Relaxed crystal structures

GdFeNi4 (P-6m2), relaxed in r2SCAN:
{"group": "P-6m2", "cell": {"a": 4.955, "c": 3.88}, "sites": [["Gd", "1a", 0, 0, 0], ["Fe", "1c", "1/3", "2/3", 0], ["Ni", "1e", "2/3", "1/3", 0], ["Ni", "3k", 0.5015, 0.4985, 0.5]]}

GdFeNi4 (Cmmm), relaxed in r2SCAN:
{"group": "Cmmm", "cell": {"a": 5.009, "b": 8.323, "c": 3.957}, "sites": [["Gd", "2a", 0, 0, 0], ["Fe", "2c", 0.5, 0, 0.5], ["Ni", "4i", 0, 0.3351, 0], ["Ni", "4f", 0.25, 0.25, 0.5]]}

FeNi7 (Fm-3m), relaxed in r2SCAN:
{"group": "Fm-3m", "cell": {"a": 6.991}, "sites": [["Fe", "4a", 0, 0, 0], ["Ni", "4b", 0.5, 0.5, 0.5], ["Ni", "24d", 0, 0.25, 0.25]]}

CoNi8 (P-3m1), relaxed in r2SCAN:
{"group": "P-3m1", "cell": {"a": 2.456, "c": 18.138}, "sites": [["Co", "1a", 0, 0, 0], ["Ni", "2d", "1/3", "2/3", 0.1113], ["Ni", "2d", "1/3", "2/3", 0.777], ["Ni", "2c", 0, 0, 0.3339], ["Ni", "2d", "1/3", "2/3", 0.4446]]}

FeNi9Ga2 (P4/mmm), relaxed in r2SCAN:
{"group": "P4/mmm", "cell": {"a": 3.534, "c": 10.573}, "sites": [["Fe", "1a", 0, 0, 0], ["Ni", "1c", 0.5, 0.5, 0], ["Ni", "2e", 0, 0.5, 0.5], ["Ni", "2h", 0.5, 0.5, 0.3327], ["Ni", "4i", 0, 0.5, 0.1633], ["Ga", "2g", 0, 0, 0.3329]]}

Np3Ni8Zn (R3m), relaxed in r2SCAN:
{"group": "R3m", "cell": {"a": 4.922, "c": 24.439}, "sites": [["Np", "3a", 0, 0, 0], ["Np", "3a", 0, 0, 0.1262], ["Np", "3a", 0, 0, 0.5113], ["Ni", "3a", 0, 0, 0.317], ["Ni", "3a", 0, 0, 0.8177], ["Ni", "9b", 0.1672, 0.8328, 0.903], ["Ni", "9b", 0.1683, 0.8317, 0.3985], ["Zn", "3a", 0, 0, 0.6334]]}

Np3Ni8Zn (R-3m), relaxed in r2SCAN:
{"group": "R-3m", "cell": {"a": 4.963, "c": 24.335}, "sites": [["Np", "3a", 0, 0, 0], ["Np", "6c", 0, 0, 0.1344], ["Zn", "3b", 0, 0, 0.5], ["Ni", "6c", 0, 0, 0.3332], ["Ni", "18h", 0.5014, 0.4986, 0.0815]]}
